Relaxed structures from a DFT study of Au on S's site in free-standing monolayer 2H-MoS2

They can include metastable forms and reference structures, such as a clean host or a free molecule. Learned potentials proposed many of the starting structures, and made any amorphous part.

A slab (AuMo36S71, charge -2, net moment 1 μB), relaxed in rev-vdW-DF2:
108
Lattice="19.0201 0 0 -9.5101 16.4719 0 0 0 19" pbc="T T F"
S 3.209 1.823 7.741
S 15.812 1.817 7.738
S 7.9 15.549 7.744
S 0.002 1.835 7.819
S 6.356 1.825 7.76
S 9.511 1.826 7.766
S 12.667 1.822 7.762
S -1.579 4.579 7.76
S 1.592 4.595 7.752
S 4.765 4.579 7.764
S 7.932 4.576 7.769
S 11.097 4.575 7.77
S 14.265 4.572 7.771
S -3.168 7.32 7.768
S 0.001 7.322 7.765
S 3.173 7.329 7.763
S 6.344 7.328 7.77
S 9.514 7.326 7.774
S 12.682 7.323 7.774
S -4.755 10.067 7.773
S -1.586 10.065 7.769
S 1.582 10.067 7.766
S 4.754 10.069 7.769
S 7.927 10.075 7.774
S 11.096 10.074 7.776
S -6.338 12.817 7.769
S -3.167 12.807 7.767
S -0.003 12.805 7.765
S 3.161 12.806 7.763
S 6.332 12.813 7.766
S 9.509 12.824 7.776
S -1.581 15.549 7.763
S 1.576 15.547 7.761
S 4.735 15.546 7.754
S -7.912 15.563 7.755
S -4.743 15.552 7.759
Mo 3.195 0.01 9.33
Mo 4.776 2.734 9.323
Mo 7.932 2.742 9.334
Mo 11.091 2.74 9.335
Mo 14.249 2.726 9.328
Mo 17.352 2.733 9.297
Mo 1.67 2.766 9.286
Mo -3.164 5.491 9.33
Mo 0.011 5.497 9.335
Mo 3.173 5.502 9.324
Mo 6.346 5.494 9.33
Mo 9.514 5.492 9.337
Mo 12.682 5.488 9.335
Mo -4.752 8.237 9.339
Mo -1.58 8.239 9.335
Mo 1.583 8.241 9.332
Mo 4.756 8.241 9.335
Mo 7.927 8.243 9.339
Mo 11.098 8.241 9.341
Mo -6.337 10.987 9.34
Mo -3.167 10.982 9.337
Mo -0.001 10.98 9.334
Mo 3.166 10.982 9.334
Mo 6.336 10.986 9.337
Mo 9.51 10.993 9.339
Mo -7.917 13.739 9.334
Mo -4.745 13.728 9.334
Mo -1.583 13.722 9.333
Mo 1.579 13.721 9.332
Mo 4.739 13.723 9.33
Mo 7.908 13.735 9.332
Mo 9.484 16.424 9.304
Mo -3.16 16.464 9.329
Mo -0.001 16.466 9.332
Mo 3.156 16.46 9.328
Mo 6.312 16.468 9.325
S 3.176 1.83 10.901
S 6.349 1.821 10.9
S 9.51 1.824 10.901
S 12.672 1.817 10.901
S 15.843 1.808 10.911
S -1.575 4.544 10.885
S 1.592 4.557 10.889
S 4.757 4.572 10.885
S 7.926 4.575 10.9
S 11.099 4.572 10.902
S 14.271 4.564 10.891
S -3.161 7.318 10.903
S 0.002 7.322 10.9
S 3.167 7.325 10.901
S 6.34 7.322 10.9
S 9.512 7.324 10.905
S 12.684 7.319 10.904
S -4.752 10.068 10.906
S -1.584 10.065 10.904
S 1.584 10.065 10.902
S 4.752 10.069 10.903
S 7.925 10.076 10.904
S 11.095 10.076 10.905
S -6.335 12.824 10.903
S -3.167 12.81 10.904
S -0.002 12.808 10.901
S 3.162 12.809 10.902
S 6.329 12.819 10.902
S 9.507 12.833 10.896
S 1.579 15.55 10.9
S 4.739 15.549 10.895
S -7.929 15.591 10.892
S -4.745 15.556 10.897
S -1.583 15.552 10.901
S 7.907 15.581 10.905
Au 0.008 1.848 11.262
